Triclinic Ga2Al2Te3Se3 from first principles

This crystal was derived from GaAlTe3 (Cc; itself a constructed crystal) by replacing 50% of the Te by Se in an ordered pattern.

The geometry is from HSE06 (VASP, 450 eV cutoff). Single-point runs followed with G0W0@HSE06 (VASP). Values from r2SCAN (VASP) follow a separate relaxation.

Computing times, on virtual CPUs of a shared Intel Xeon server
Method | k-points | One run
HSE06 (VASP) | 3×3×3 | not given
r2SCAN (VASP) | 5×5×4 | not given
mBJ (VASP) | 5×5×4 | not given
TASK (GPAW) | 5×5×4 | 3.6 min on 4 CPUs
sX-LDA (VASP) | 3×3×2 | not given
G0W0@HSE06 (VASP) | 2×2×2 | not given
evGW0@r2SCAN (VASP) | 2×2×2 | not given
One run is the wall time to compute the 10-atom cell from scratch, at fixed geometry with those k-points, plus any analysis of its bands, orbitals and charges, which differs between methods. Semilocal runs correct the energies, forces and stresses of HSE06 (VASP) for a coarse k-mesh, and a single run's time leaves them out.

The G0W0@HSE06 k-mesh misses a band edge, which was reached by a step of 0.35 eV along the r2SCAN bands. Spin-orbit coupling is left out of the properties listed below, though the crystal holds Te. The HSE06 k-mesh is coarse, which can put its gap about 0.05 eV off.

Property | HSE06 | G0W0@HSE06 | r2SCAN
Band gap (eV) | 1.31 | 1.73 | 0.85
Formation energy (eV/atom) | −0.637 | n/a | −0.631
Volume per atom (Å³) | 28.41 | n/a | 28.45
Harmonic-mean electron mass (m_e) | 0.250 | n/a | 0.250
Harmonic-mean hole mass (m_e) | 0.57 | n/a | 0.58

In HSE06 the gap is indirect. The self-consistent evGW0@r2SCAN in the program VASP gives a band gap of 1.69 eV.

At 0 K, the machine-learned potential PET-OMat-S finds no imaginary vibration in a supercell of 80 atoms. Its HSE06 energy of mixing from GaAlTe3 and GaAlSe3 in the Cc structure is +31 meV/atom.

The crystal is triclinic (P1). Its primitive cell in fractional coordinates:
a, b, c = 7.138, 7.125, 6.875 Å; α, β, γ = 98.9°, 99.01°, 121.08°
Al 0.9337 0.102 0.5163
Al 0.1126 0.9304 0.997
Ga 0.7558 0.2608 0.9967
Ga 0.2518 0.7588 0.4965
Se 0.9656 0.8038 0.6236
Se 0.1371 0.636 0.1148
Se 0.6357 0.1342 0.6151
Te 0.7783 0.9347 0.1139
Te 0.314 0.4857 0.6516
Te 0.4821 0.3202 0.1508

Al has 2 Se at 2.44 to 2.46 and 2 Te at 2.54 to 2.65 Å.